Relaxed structures: R-3m Pt3Te4(0001) on P63mc AlN(10-10)

8 cells of Pt3Te4(0001) on 7 of AlN(10-10), with [4-510] along [1-21-6]; the film is strained by +1.1% and −3.6% in the plane and +2.3% along its normal. The learned potential PET-MAD placed the film on the substrate, for up to three pairs of terminations. DFT then relaxed up to 6 Å on each side of the interface, with the rest of the substrate held and the rest of the film rigid, and the same atoms of each slab alone.

The interface (98 Al, 98 N, 24 Pt and 32 Te atoms), relaxed in r2SCAN+rVV10:
252
Lattice="3.1016 9.9436 0 -9.3047 4.9718 0 0 0 43.2" pbc="T T F"
N -3.103 3.088 7.053
N -0.002 3.088 7.053
N -6.205 8.06 7.053
N -3.103 8.06 7.053
N -0.002 8.06 7.053
N -6.205 13.031 7.053
N -3.103 13.031 7.053
Al -6.206 4.838 7.249
Al -3.104 4.838 7.249
Al -0.003 4.838 7.249
Al -6.206 9.81 7.249
Al -3.104 9.81 7.249
Al -0.003 9.81 7.249
Al -6.206 14.782 7.249
Al -4.653 2.504 7.819
Al -1.552 2.504 7.819
Al -7.755 7.476 7.819
Al -4.653 7.476 7.819
Al -1.552 7.476 7.819
Al 1.55 7.476 7.819
Al -4.653 12.448 7.819
N -7.756 5.576 7.882
N -4.655 5.576 7.882
N -1.553 5.576 7.882
N 1.548 5.576 7.882
N -4.655 10.548 7.882
N -1.553 10.548 7.882
N 1.548 10.548 7.882
N -4.653 3.065 9.693
N -1.552 3.065 9.693
Al -7.755 4.949 9.729
Al -4.653 4.949 9.729
Al -1.552 4.949 9.729
N -7.755 8.037 9.693
N -4.654 8.037 9.693
N -1.552 8.037 9.693
N 1.55 8.037 9.693
Al -7.755 9.921 9.729
Al -4.654 9.921 9.729
Al -1.552 9.921 9.729
Al 1.55 9.921 9.729
N -4.653 13.008 9.693
N -0.002 0.586 10.579
Al -3.103 2.49 10.575
Al -0.001 2.49 10.575
N -6.205 5.558 10.579
N -3.103 5.558 10.579
N -0.002 5.558 10.579
Al -6.204 7.461 10.575
Al -3.103 7.461 10.575
Al -0.001 7.461 10.575
N -6.205 10.53 10.579
N -3.103 10.53 10.579
N -0.002 10.53 10.579
Al -6.204 12.433 10.575
Al -3.103 12.433 10.575
N -3.102 3.066 12.373
N 0 3.066 12.373
Al -6.203 4.963 12.373
Al -3.102 4.963 12.373
Al 0 4.963 12.373
N -6.203 8.038 12.373
N -3.102 8.038 12.373
N 0 8.038 12.373
Al -6.203 9.935 12.373
Al -3.102 9.935 12.373
Al 0 9.935 12.373
N -6.203 13.01 12.373
N -3.102 13.01 12.373
Al -6.203 14.907 12.373
Al -1.551 2.478 13.269
N -7.754 5.552 13.269
N -4.652 5.552 13.269
N -1.551 5.552 13.269
N 1.551 5.552 13.269
Al -7.754 7.449 13.269
Al -4.652 7.449 13.269
Al -1.551 7.449 13.269
Al 1.551 7.449 13.269
N -4.652 10.524 13.269
N -1.551 10.524 13.269
N 1.551 10.524 13.269
Al -4.652 12.421 13.269
Al -1.551 12.421 13.269
N -4.652 3.066 15.059
N -1.551 3.066 15.059
Al -7.754 4.963 15.059
Al -4.652 4.963 15.059
Al -1.551 4.963 15.059
N -7.754 8.038 15.059
N -4.652 8.038 15.059
N -1.551 8.038 15.059
N 1.551 8.038 15.059
Al -7.754 9.935 15.059
Al -4.652 9.935 15.059
Al -1.551 9.935 15.059
Al 1.551 9.935 15.059
N -4.652 13.01 15.059
N 0 0.58 15.955
Al -3.102 2.478 15.955
Al 0 2.478 15.955
N -6.203 5.552 15.955
N -3.102 5.552 15.955
N 0 5.552 15.955
Al -6.203 7.449 15.955
Al -3.102 7.449 15.955
Al 0 7.449 15.955
N -6.203 10.524 15.955
N -3.102 10.524 15.955
N 0 10.524 15.955
Al -6.203 12.421 15.955
Al -3.102 12.421 15.955
N -3.102 3.066 17.745
N 0 3.066 17.745
Al -6.203 4.963 17.745
Al -3.102 4.963 17.745
Al 0 4.963 17.745
N -6.203 8.038 17.745
N -3.102 8.038 17.745
N 0 8.038 17.745
Al -6.203 9.935 17.745
Al -3.102 9.935 17.745
Al 0 9.935 17.745
N -6.203 13.01 17.745
N -3.102 13.01 17.745
Al -6.203 14.907 17.745
Al -1.551 2.478 18.641
N -7.754 5.552 18.641
N -4.652 5.552 18.641
N -1.551 5.552 18.641
N 1.551 5.552 18.641
Al -7.754 7.449 18.641
Al -4.652 7.449 18.641
Al -1.551 7.449 18.641
Al 1.551 7.449 18.641
N -4.652 10.524 18.641
N -1.551 10.524 18.641
N 1.551 10.524 18.641
Al -4.652 12.421 18.641
Al -1.551 12.421 18.641
N -4.648 3.072 20.436
N -1.558 3.073 20.445
Al -7.746 4.973 20.434
Al -4.646 4.973 20.441
Al -1.556 4.974 20.447
Al 1.547 4.966 20.441
N -7.755 8.04 20.443
N -4.647 8.039 20.442
N -1.554 8.036 20.443
N 1.545 8.039 20.425
Al -4.652 9.938 20.441
Al -1.556 9.939 20.439
Al 1.546 9.944 20.432
N -4.645 13.013 20.424
N 0.004 0.591 21.29
Al -3.108 2.472 21.327
Al -0.009 2.475 21.312
N 0 5.543 21.33
N -6.194 5.56 21.322
N -3.104 5.552 21.342
Al -6.198 7.447 21.308
Al -3.099 7.441 21.332
Al 0.001 7.434 21.311
N -6.206 10.516 21.328
N -3.109 10.522 21.327
N -0.006 10.528 21.304
Al -6.204 12.404 21.269
Al -3.096 12.411 21.296
N -6.192 13.024 23.05
N -6.213 8.078 23.142
N 0.015 8.052 23.116
Al -0.002 9.944 23.137
Al 3.094 9.935 23.106
N -3.093 13.037 23.105
N -3.114 3.095 23.169
N -0.009 3.091 23.165
Al -6.182 4.98 23.159
Al -3.1 5 23.198
Al -0.021 5 23.181
N -3.104 8.073 23.159
Al -6.213 9.979 23.18
Al -3.095 9.969 23.178
Al -7.756 7.327 23.813
Al -4.657 12.374 23.809
Al -1.566 2.353 23.877
N -7.763 5.542 23.887
Al -4.66 7.408 23.903
Al -1.531 7.41 23.915
Al 1.584 7.419 23.866
N -1.535 10.538 23.932
N 1.56 10.506 23.874
Al -1.571 12.324 23.892
N -4.66 5.612 23.985
N -1.556 5.608 23.977
N 1.535 5.613 23.966
N -4.655 10.591 23.968
Te -1.047 8.609 26.51
Te -4.851 9.173 26.459
Te -6.472 12.965 26.534
Te -1.791 1.897 26.637
Te 0.547 4.956 26.594
Te -7.168 6.261 26.637
Te -2.528 12.376 26.62
Te -3.31 5.561 26.706
Pt 1.109 9.497 27.781
Pt -2.774 10.066 27.792
Pt -6.595 10.691 27.776
Pt -4.315 13.867 27.793
Pt 0.333 2.679 27.862
Pt -3.557 3.288 27.907
Pt -1.171 6.407 27.889
Pt -5.058 7.015 27.943
Pt 0.108 0.378 29.31
Pt 0.983 7.212 29.301
Pt -6.853 8.468 29.334
Pt -0.658 10.917 29.32
Pt -4.502 11.577 29.282
Pt -1.425 4.124 29.37
Pt -5.338 4.716 29.384
Pt -2.931 7.835 29.374
Te -4.714 9.318 30.535
Te -6.228 13.033 30.545
Te -1.646 1.83 30.585
Te 0.714 4.963 30.597
Te -3.203 5.559 30.643
Te -7.098 6.195 30.61
Te -0.786 8.646 30.556
Te -2.401 12.376 30.583
Te 0.511 2.684 33.294
Te -3.366 3.306 33.294
Te -7.243 3.927 33.294
Te -1.04 6.413 33.294
Te -4.917 7.035 33.294
Te 1.286 9.521 33.294
Te -2.591 10.142 33.294
Te -6.468 10.764 33.294
Pt -1.26 4.137 34.705
Pt -5.137 4.758 34.705
Pt -9.014 5.38 34.705
Pt 1.067 7.244 34.705
Pt -2.81 7.866 34.705
Pt -6.687 8.487 34.705
Pt -0.484 10.973 34.705
Pt -4.361 11.595 34.705
Te -1.479 1.861 36.142
Te 0.847 4.968 36.142
Te -3.03 5.59 36.142
Te -6.907 6.211 36.142
Te -0.703 8.697 36.142
Te -4.58 9.318 36.142
Te -2.254 12.426 36.142
Te -6.131 13.047 36.142

The strained slab of R-3m Pt3Te4(0001) alone (24 Pt and 32 Te atoms), relaxed in r2SCAN+rVV10:
56
Lattice="3.1016 9.9436 0 -9.3047 4.9718 0 0 0 23.04" pbc="T T F"
Te -1.783 1.819 6.753
Te 0.543 4.926 6.753
Te -3.334 5.548 6.753
Te -7.211 6.17 6.753
Te -1.008 8.655 6.753
Te -4.885 9.277 6.753
Te -2.559 12.384 6.753
Te -6.435 13.005 6.753
Pt 0.34 2.653 8.001
Pt -3.537 3.275 8
Pt -1.21 6.382 8
Pt -5.088 7.004 8
Pt 1.116 9.49 8.001
Pt -2.761 10.111 8.001
Pt -6.638 10.733 8.001
Pt -4.312 13.84 8.001
Pt -1.425 4.112 9.487
Pt -5.302 4.733 9.487
Pt -9.179 5.354 9.487
Pt 0.901 7.219 9.487
Pt -2.976 7.84 9.486
Pt -6.852 8.462 9.487
Pt -0.649 10.948 9.486
Pt -4.526 11.57 9.487
Te -1.629 1.838 10.746
Te 0.697 4.946 10.746
Te -3.18 5.567 10.746
Te -7.057 6.189 10.746
Te -0.854 8.675 10.746
Te -4.731 9.296 10.746
Te -2.404 12.404 10.746
Te -6.282 13.025 10.746
Te 0.489 2.675 13.464
Te -3.388 3.297 13.464
Te -7.265 3.918 13.464
Te -1.061 6.404 13.464
Te -4.938 7.025 13.464
Te 1.265 9.511 13.464
Te -2.612 10.133 13.464
Te -6.489 10.754 13.464
Pt -1.281 4.128 14.875
Pt -5.158 4.749 14.875
Pt -9.035 5.371 14.875
Pt 1.045 7.235 14.875
Pt -2.832 7.857 14.875
Pt -6.709 8.478 14.875
Pt -0.505 10.964 14.875
Pt -4.383 11.585 14.875
Te -1.5 1.851 16.312
Te 0.826 4.959 16.312
Te -3.051 5.58 16.312
Te -6.928 6.202 16.312
Te -0.725 8.688 16.312
Te -4.602 9.309 16.312
Te -2.275 12.416 16.312
Te -6.152 13.038 16.312

The interface (98 Al, 98 N, 24 Pt and 32 Te atoms), relaxed in r2SCAN+rVV10:
252
Lattice="3.1016 9.9436 0 -9.3047 4.9718 0 0 0 43.2" pbc="T T F"
N -3.103 3.088 7.09
N -0.002 3.088 7.09
N -6.205 8.06 7.09
N -3.103 8.06 7.09
N -0.002 8.06 7.09
N -6.205 13.031 7.09
N -3.103 13.031 7.09
Al -6.206 4.838 7.286
Al -3.104 4.838 7.286
Al -0.003 4.838 7.286
Al -6.206 9.81 7.286
Al -3.104 9.81 7.286
Al -0.003 9.81 7.286
Al -6.206 14.782 7.286
Al -4.653 2.504 7.856
Al -1.552 2.504 7.856
N -7.756 5.576 7.919
N -4.655 5.576 7.919
N -1.553 5.576 7.919
N 1.548 5.576 7.919
Al -7.755 7.476 7.856
Al -4.653 7.476 7.856
Al -1.552 7.476 7.856
Al 1.55 7.476 7.856
N -4.655 10.548 7.919
N -1.553 10.548 7.919
N 1.548 10.548 7.919
Al -4.653 12.448 7.856
N -4.653 3.065 9.729
N -1.552 3.065 9.729
N -7.755 8.037 9.729
N -4.654 8.037 9.729
N -1.552 8.037 9.729
N 1.55 8.037 9.729
N -4.653 13.008 9.729
Al -7.755 4.949 9.765
Al -4.653 4.949 9.765
Al -1.552 4.949 9.765
Al -7.755 9.921 9.765
Al -4.654 9.921 9.765
Al -1.552 9.921 9.765
Al 1.55 9.921 9.765
N -0.002 0.586 10.616
Al -3.103 2.49 10.612
Al -0.001 2.49 10.612
N -6.205 5.558 10.616
N -3.103 5.558 10.616
N -0.002 5.558 10.616
Al -6.204 7.461 10.612
Al -3.103 7.461 10.612
Al -0.001 7.461 10.612
N -6.205 10.53 10.616
N -3.103 10.53 10.616
N -0.002 10.53 10.616
Al -6.204 12.433 10.612
Al -3.103 12.433 10.612
N -3.102 3.066 12.41
N 0 3.066 12.41
Al -6.203 4.963 12.41
Al -3.102 4.963 12.41
Al 0 4.963 12.41
N -6.203 8.038 12.41
N -3.102 8.038 12.41
N 0 8.038 12.41
Al -6.203 9.935 12.41
Al -3.102 9.935 12.41
Al 0 9.935 12.41
N -6.203 13.01 12.41
N -3.102 13.01 12.41
Al -6.203 14.907 12.41
Al -1.551 2.478 13.306
N -7.754 5.552 13.306
N -4.652 5.552 13.306
N -1.551 5.552 13.306
N 1.551 5.552 13.306
Al -7.754 7.449 13.306
Al -4.652 7.449 13.306
Al -1.551 7.449 13.306
Al 1.551 7.449 13.306
N -4.652 10.524 13.306
N -1.551 10.524 13.306
N 1.551 10.524 13.306
Al -4.652 12.421 13.306
Al -1.551 12.421 13.306
N -4.652 3.066 15.096
N -1.551 3.066 15.096
Al -7.754 4.963 15.096
Al -4.652 4.963 15.096
Al -1.551 4.963 15.096
N -7.754 8.038 15.096
N -4.652 8.038 15.096
N -1.551 8.038 15.096
N 1.551 8.038 15.096
Al -7.754 9.935 15.096
Al -4.652 9.935 15.096
Al -1.551 9.935 15.096
Al 1.551 9.935 15.096
N -4.652 13.01 15.096
N 0 0.58 15.992
Al -3.102 2.478 15.992
Al 0 2.478 15.992
N -6.203 5.552 15.992
N -3.102 5.552 15.992
N 0 5.552 15.992
Al -6.203 7.449 15.992
Al -3.102 7.449 15.992
Al 0 7.449 15.992
N -6.203 10.524 15.992
N -3.102 10.524 15.992
N 0 10.524 15.992
Al -6.203 12.421 15.992
Al -3.102 12.421 15.992
N -3.102 3.066 17.782
N 0 3.066 17.782
Al -6.203 4.963 17.782
Al -3.102 4.963 17.782
Al 0 4.963 17.782
N -6.203 8.038 17.782
N -3.102 8.038 17.782
N 0 8.038 17.782
Al -6.203 9.935 17.782
Al -3.102 9.935 17.782
Al 0 9.935 17.782
N -6.203 13.01 17.782
N -3.102 13.01 17.782
Al -6.203 14.907 17.782
Al -1.551 2.478 18.678
N -7.754 5.552 18.678
N -4.652 5.552 18.678
N -1.551 5.552 18.678
N 1.551 5.552 18.678
Al -7.754 7.449 18.678
Al -4.652 7.449 18.678
Al -1.551 7.449 18.678
Al 1.551 7.449 18.678
N -4.652 10.524 18.678
N -1.551 10.524 18.678
N 1.551 10.524 18.678
Al -4.652 12.421 18.678
Al -1.551 12.421 18.678
N -4.645 3.068 20.479
N -1.552 3.066 20.479
Al -7.756 4.968 20.479
Al -4.649 4.967 20.477
Al -1.552 4.969 20.477
Al 1.547 4.974 20.47
N -7.76 8.04 20.463
N -4.644 8.043 20.46
N -1.542 8.046 20.472
N 1.547 8.046 20.482
Al -4.645 9.947 20.471
Al -1.542 9.947 20.479
Al 1.548 9.946 20.485
N -4.653 13.014 20.479
Al 0.001 2.463 21.347
N -0.004 5.558 21.349
Al -6.202 7.433 21.302
Al -3.093 7.44 21.326
N -6.2 10.538 21.328
Al -3.096 12.421 21.343
N 0 0.573 21.371
Al -3.098 2.471 21.366
N -6.201 5.546 21.361
N -3.104 5.551 21.365
Al -0.001 7.446 21.363
N -3.092 10.534 21.354
N 0.001 10.525 21.382
Al -6.208 12.421 21.351
N -6.191 8.06 23.083
N -3.086 8.068 23.132
Al -6.208 9.943 23.146
Al -0.008 0.032 23.228
N -3.103 3.106 23.197
N 0.011 3.087 23.156
Al -6.207 5.012 23.216
Al -3.094 5.004 23.22
Al 0.001 4.98 23.185
N -0.002 8.069 23.207
Al -3.083 9.955 23.189
Al 0.005 9.974 23.24
N -6.204 13.037 23.208
N -3.108 13.053 23.178
Al -4.652 7.404 23.821
Al -1.533 2.436 23.941
N 1.563 5.536 23.93
Al 1.545 7.328 23.917
Al -7.721 7.412 23.876
Al -1.565 7.359 23.915
N -4.659 10.511 23.928
Al -4.646 12.297 23.858
Al -1.558 12.37 23.919
N -7.754 5.62 23.998
N -4.651 5.628 24.007
N -1.534 5.573 23.984
N -1.562 10.579 24.018
N 1.551 10.584 24.025
Te -6.462 8.043 26.534
Te -1.037 3.639 26.583
Te -4.859 4.212 26.554
Te -2.491 7.492 26.619
Te -8.787 4.955 26.683
Te 1.346 6.936 26.702
Te -4.063 11.313 26.708
Te -0.201 10.613 26.77
Pt -2.759 5.163 27.948
Pt 1.117 4.552 27.966
Pt -6.634 5.793 27.978
Pt -4.317 8.935 27.979
Pt -0.445 8.316 28.127
Pt -1.198 1.467 28.155
Pt -1.981 12.031 28.192
Pt -5.871 12.667 28.165
Te -0.667 5.973 29.425
Te -4.512 6.634 29.364
Te -8.342 7.278 29.434
Te -6.101 10.318 29.45
Te -2.966 2.964 29.501
Te 1.646 9.149 29.542
Te -2.264 9.723 29.513
Te -3.761 13.53 29.496
Te -0.838 3.741 32.177
Te -4.715 4.363 32.177
Te -8.592 4.984 32.177
Te 1.488 6.849 32.177
Te -2.389 7.47 32.177
Te -6.266 8.092 32.177
Te -0.063 10.577 32.177
Te -3.94 11.199 32.177
Pt -1.046 1.469 33.439
Pt 1.28 4.576 33.439
Pt -2.597 5.197 33.439
Pt -6.474 5.819 33.439
Pt -0.27 8.305 33.439
Pt -4.147 8.926 33.439
Pt -1.821 12.034 33.439
Pt -5.698 12.655 33.439
Pt -2.819 2.922 34.928
Pt -0.493 6.029 34.928
Pt -4.37 6.651 34.928
Pt -8.247 7.272 34.928
Pt 1.833 9.136 34.928
Pt -2.044 9.758 34.928
Pt -5.921 10.38 34.928
Pt -3.595 13.487 34.928
Te -0.699 3.756 36.173
Te -4.576 4.378 36.173
Te -8.453 4.999 36.173
Te 1.627 6.864 36.173
Te -2.249 7.485 36.173
Te -6.126 8.107 36.173
Te 0.077 10.593 36.173
Te -3.8 11.214 36.173

The strained slab of R-3m Pt3Te4(0001) alone (24 Pt and 32 Te atoms), relaxed in r2SCAN+rVV10:
56
Lattice="3.1016 9.9436 0 -9.3047 4.9718 0 0 0 23.04" pbc="T T F"
Te -0.988 3.739 6.779
Te -4.865 4.361 6.779
Te -8.742 4.982 6.779
Te 1.338 6.846 6.779
Te -2.538 7.468 6.779
Te -6.415 8.09 6.779
Te -0.212 10.575 6.779
Te -4.089 11.197 6.779
Pt -1.209 1.464 8.2
Pt 1.118 4.571 8.2
Pt -2.759 5.193 8.2
Pt -6.637 5.814 8.199
Pt -0.433 8.3 8.2
Pt -4.31 8.922 8.2
Pt -1.984 12.029 8.199
Pt -5.861 12.65 8.199
Te -2.983 2.919 9.598
Te -0.656 6.026 9.598
Te -4.534 6.648 9.598
Te -8.411 7.269 9.599
Te 1.67 9.134 9.598
Te -2.207 9.755 9.598
Te -6.084 10.377 9.598
Te -3.758 13.484 9.598
Te -0.846 3.758 12.315
Te -4.723 4.38 12.315
Te -8.6 5.001 12.315
Te 1.48 6.866 12.315
Te -2.397 7.487 12.315
Te -6.274 8.109 12.315
Te -0.071 10.595 12.315
Te -3.948 11.216 12.315
Pt -1.054 1.486 13.577
Pt 1.272 4.593 13.577
Pt -2.605 5.215 13.577
Pt -6.482 5.836 13.577
Pt -0.278 8.322 13.577
Pt -4.155 8.943 13.577
Pt -1.829 12.051 13.577
Pt -5.706 12.672 13.577
Pt -2.827 2.939 15.066
Pt -0.501 6.046 15.066
Pt -4.378 6.668 15.066
Pt -8.255 7.289 15.066
Pt 1.825 9.154 15.066
Pt -2.052 9.775 15.066
Pt -5.929 10.397 15.066
Pt -3.602 13.504 15.066
Te -0.707 3.773 16.311
Te -4.584 4.395 16.311
Te -8.461 5.016 16.311
Te 1.619 6.881 16.311
Te -2.257 7.502 16.311
Te -6.134 8.124 16.311
Te 0.069 10.61 16.311
Te -3.808 11.231 16.311
